Relaxed structures: Fm-3m CaS(100) on F-43m InP(110)

3 cells of CaS(100) on 2 of InP(110), with [011] along [1-10]; the film is strained by +3.5% and −2.4% in the plane and +0.0% along its normal. The learned potential PET-MAD placed the film on the substrate, for up to three pairs of terminations. DFT then relaxed up to 6 Å on each side of the interface, with the rest of the substrate held and the rest of the film rigid, and the same atoms of each slab alone.

The interface (21 Ca, 22 In, 22 P and 21 S atoms), relaxed in r2SCAN+rVV10:
86
Lattice="4.162 0 0 0 11.772 0 0 0 56" pbc="T T F"
P 2.079 4.235 7.608
P 2.079 10.121 7.608
In 4.16 5.468 8.269
In 4.16 11.354 8.269
In 2.084 2.93 9.829
In 2.084 8.816 9.829
P 0.002 1.466 9.929
P 0.002 7.352 9.929
P 2.082 4.383 11.962
In 0.002 5.865 12.023
P 2.082 10.269 11.962
In 0.002 11.752 12.023
P 0 1.472 14.069
In 2.081 2.943 14.069
P 0 7.358 14.069
In 2.081 8.829 14.069
In 0 0 16.15
P 2.081 4.415 16.15
In 0 5.886 16.15
P 2.081 10.3 16.15
P 0 1.472 18.231
In 2.081 2.943 18.231
P 0 7.358 18.231
In 2.081 8.829 18.231
In 0 0 20.312
P 2.081 4.415 20.312
In 0 5.886 20.312
P 2.081 10.3 20.312
P 0 1.472 22.393
In 2.081 2.943 22.393
P 0 7.358 22.393
In 2.081 8.829 22.393
In 4.156 5.827 24.445
P 2.076 10.378 24.413
In 4.157 0.076 24.531
P 2.075 4.359 24.497
In 2.072 8.801 26.375
P 4.153 7.373 26.456
P 4.153 1.489 26.715
In 2.072 2.99 26.668
In 4.148 5.884 28.504
In 4.15 11.377 28.477
P 2.069 10.017 28.553
P 2.068 4.463 28.73
S 4.147 7.186 31.075
Ca 2.065 9.208 31.248
S 4.147 11.324 31.296
Ca 2.066 5.189 31.444
Ca 2.065 1.508 31.45
S 4.146 3.316 31.576
S 2.064 9.216 34.11
S 2.064 1.356 34.246
S 2.064 5.342 34.239
Ca 4.145 7.257 34.157
Ca 4.145 11.204 34.171
Ca 4.145 3.339 34.263
Ca 2.064 1.381 37.033
S 4.145 3.343 37.033
Ca 2.064 5.305 37.033
S 4.145 7.267 37.033
Ca 2.064 9.229 37.033
S 4.145 11.191 37.033
S 2.064 1.381 39.874
Ca 4.145 3.343 39.874
S 2.064 5.305 39.874
Ca 4.145 7.267 39.874
S 2.064 9.229 39.874
Ca 4.145 11.191 39.874
Ca 2.064 1.381 42.716
S 4.145 3.343 42.716
Ca 2.064 5.305 42.716
S 4.145 7.267 42.716
Ca 2.064 9.229 42.716
S 4.145 11.191 42.716
S 2.063 1.381 45.53
S 2.063 5.305 45.53
S 2.063 9.229 45.53
Ca 4.146 3.344 45.566
Ca 4.146 7.268 45.566
Ca 4.146 11.191 45.566
Ca 2.066 1.379 48.314
Ca 2.066 5.303 48.314
Ca 2.066 9.227 48.314
S 4.147 3.342 48.397
S 4.147 7.266 48.397
S 4.147 11.19 48.397

The strained slab of Fm-3m CaS(100) alone (21 Ca and 21 S atoms), relaxed in r2SCAN+rVV10:
42
Lattice="4.162 0 0 0 11.772 0 0 0 30.24" pbc="T T F"
S 4.142 3.345 6.595
S 4.142 7.269 6.595
S 4.142 11.193 6.595
Ca 2.061 1.383 6.689
Ca 2.061 5.307 6.689
Ca 2.061 9.231 6.689
Ca 4.141 3.346 9.435
Ca 4.141 7.27 9.435
Ca 4.141 11.194 9.435
S 2.06 1.383 9.458
S 2.06 5.308 9.458
S 2.06 9.232 9.458
Ca 2.06 1.384 12.279
S 4.141 3.346 12.279
Ca 2.06 5.308 12.279
S 4.141 7.27 12.279
Ca 2.06 9.232 12.279
S 4.141 11.194 12.279
S 2.06 1.384 15.12
Ca 4.141 3.346 15.12
S 2.06 5.308 15.12
Ca 4.141 7.27 15.12
S 2.06 9.232 15.12
Ca 4.141 11.194 15.12
Ca 2.06 1.384 17.961
S 4.141 3.346 17.961
Ca 2.06 5.308 17.961
S 4.141 7.27 17.961
Ca 2.06 9.232 17.961
S 4.141 11.194 17.961
S 2.06 1.384 20.776
Ca 4.143 3.346 20.812
S 2.06 5.308 20.776
Ca 4.143 7.27 20.812
S 2.06 9.232 20.776
Ca 4.143 11.194 20.812
Ca 2.062 1.382 23.56
S 4.143 3.345 23.643
Ca 2.062 5.306 23.56
S 4.143 7.269 23.643
Ca 2.062 9.23 23.56
S 4.143 11.193 23.643
